Relaxed crystal structures

CsUO3F (P21/m), relaxed in r2SCAN:
{"group": "P2_1/m", "cell": {"a": 7.639, "b": 3.921, "c": 8.208, "beta": 111.18}, "sites": [["Cs", "2e", 0.194, 0.25, 0.2834], ["U", "2e", 0.338, 0.25, 0.8064], ["O", "2e", 0.1456, 0.25, 0.8909], ["O", "2e", 0.4911, 0.25, 0.6788], ["O", "2e", 0.5309, 0.25, 0.0945], ["F", "2e", 0.829, 0.25, 0.3706]]}

Na2UTiO6 (R3), relaxed in r2SCAN:
{"group": "R3", "cell": {"a": 5.457, "c": 15.555}, "sites": [["Na", "3a", 0, 0, 0], ["Na", "3a", 0, 0, 0.2757], ["U", "3a", 0, 0, 0.4829], ["Ti", "3a", 0, 0, 0.7974], ["O", "9b", 0.0549, 0.7184, 0.4035], ["O", "9b", 0.0597, 0.3587, 0.5447]]}

Na2UTiO6 (P21/c), relaxed in r2SCAN:
{"group": "P2_1/n", "cell": {"a": 5.518, "b": 5.613, "c": 7.874, "beta": 90.21}, "sites": [["Na", "4e", 0.5075, 0.9668, 0.25], ["U", "2a", 0, 0, 0], ["Ti", "2d", 0, 0, 0.5], ["O", "4e", 0.0801, 0.0207, 0.2573], ["O", "4e", 0.7002, 0.216, 0.0422], ["O", "4e", 0.2153, 0.2975, 0.959]]}

Na2UTiO6 (P21/c), relaxed in HSEsol:
{"group": "P2_1/n", "cell": {"a": 5.471, "b": 5.555, "c": 7.8, "beta": 90.18}, "sites": [["Na", "4e", 0.5068, 0.9698, 0.25], ["U", "2a", 0, 0, 0], ["Ti", "2d", 0, 0, 0.5], ["O", "4e", 0.0768, 0.0191, 0.2569], ["O", "4e", 0.7027, 0.2175, 0.0402], ["O", "4e", 0.2167, 0.2953, 0.9606]]}

Na2UTiO6 (R3), relaxed in HSEsol:
{"group": "R3", "cell": {"a": 5.4, "c": 15.57}, "sites": [["Na", "3a", 0, 0, 0], ["Na", "3a", 0, 0, 0.2744], ["U", "3a", 0, 0, 0.4818], ["Ti", "3a", 0, 0, 0.7982], ["O", "9b", 0.0547, 0.7184, 0.4044], ["O", "9b", 0.0604, 0.3573, 0.5437]]}

Na2U2O7 (C2/m), relaxed in r2SCAN:
{"group": "C2/m", "cell": {"a": 12.806, "b": 7.805, "c": 6.902, "beta": 111.62}, "sites": [["Na", "2a", 0, 0, 0], ["Na", "2b", 0, 0.5, 0], ["Na", "4h", 0, 0.2455, 0.5], ["U", "4e", 0.25, 0.25, 0], ["U", "4i", 0.2593, 0, 0.5426], ["O", "4i", 0.1053, 0, 0.4488], ["O", "4i", 0.289, 0, 0.8986], ["O", "4i", 0.4148, 0, 0.6321], ["O", "8j", 0.0953, 0.2099, 0.89], ["O", "8j", 0.2431, 0.2958, 0.6811]]}
